Relaxed point defects in Zr2TiN (Immm)

Each is one defect in a periodic cell, named by the atoms that it adds and removes. Nearby atoms may have rearranged, and its site needn't be the most stable one. Unless it was free, the lattice is the bulk crystal's, which may come from another functional.

One interstitial N atom (N17Ti16Zr32), relaxed in r2SCAN with the lattice free:
65
Lattice="6.6434 8.1671 0 6.6434 -8.1671 0 -6.6434 0 -9.9857" pbc="T T T"
Ti 0.002 -4.074 -9.97
Ti -3.335 -0.001 -9.973
Ti 0.002 -0.005 -9.97
Ti 3.339 -0.001 -9.973
Ti -3.304 4.088 -9.973
Ti 3.308 4.088 -9.973
N 0.002 6.127 -9.972
N -3.339 -2.04 -9.924
N 0.002 -2.04 -9.94
N 3.343 -2.04 -9.924
Zr 1.674 -6.111 -8.468
Zr -1.669 2.032 -8.468
Zr 1.674 2.032 -8.468
Zr 4.974 2.056 -8.468
Zr -1.671 -2.04 -8.425
Zr 1.675 -2.04 -8.425
Zr 5.058 -2.04 -8.398
Zr 1.589 6.127 -8.398
N 6.645 -2.04 -6.688
Zr 0.002 -4.103 -6.492
Zr 3.3 -4.121 -6.508
Zr -3.296 0.042 -6.508
Zr 0.002 0.024 -6.492
Zr 3.3 0.042 -6.508
Zr 6.645 0.124 -6.514
Zr 0.002 3.964 -6.514
Zr 3.348 4.046 -6.508
Ti 5.123 -2.04 -5.183
Ti 8.168 -2.04 -5.183
N 1.666 -4.077 -4.964
N 4.995 -4.086 -4.993
Ti -1.639 -2.04 -5.005
Ti 1.643 -2.04 -5.005
N -1.662 -0.002 -4.964
N 1.666 -0.002 -4.964
N 4.995 0.007 -4.993
N 8.296 0.007 -4.993
N 1.653 4.081 -4.993
N 4.982 4.09 -4.964
Ti 4.966 -6.132 -4.919
Ti 1.681 2.035 -4.919
Ti 4.966 2.053 -4.919
Ti 8.324 2.053 -4.919
Zr 3.347 -4.02 -3.46
Zr 3.347 -0.06 -3.46
Zr 9.944 -0.06 -3.46
Zr 3.3 4.148 -3.46
Zr 6.645 -4.029 -3.437
Zr 6.645 -0.05 -3.437
Zr 0.002 -0.012 -3.438
Zr 6.645 4.1 -3.438
Zr 4.986 -6.11 -1.532
Zr 1.673 -2.04 -1.495
Zr 4.979 -2.04 -1.482
Zr 8.312 -2.04 -1.482
Zr 4.986 2.03 -1.532
Zr 8.305 2.03 -1.532
Zr 1.661 2.057 -1.532
Zr 4.974 6.127 -1.495
N 6.645 -6.11 -0.004
Ti 0.002 0.019 -0.026
N 3.324 2.044 -0.021
N 6.645 2.031 -0.004
N 9.967 2.044 -0.021
Ti 6.645 4.069 -0.026
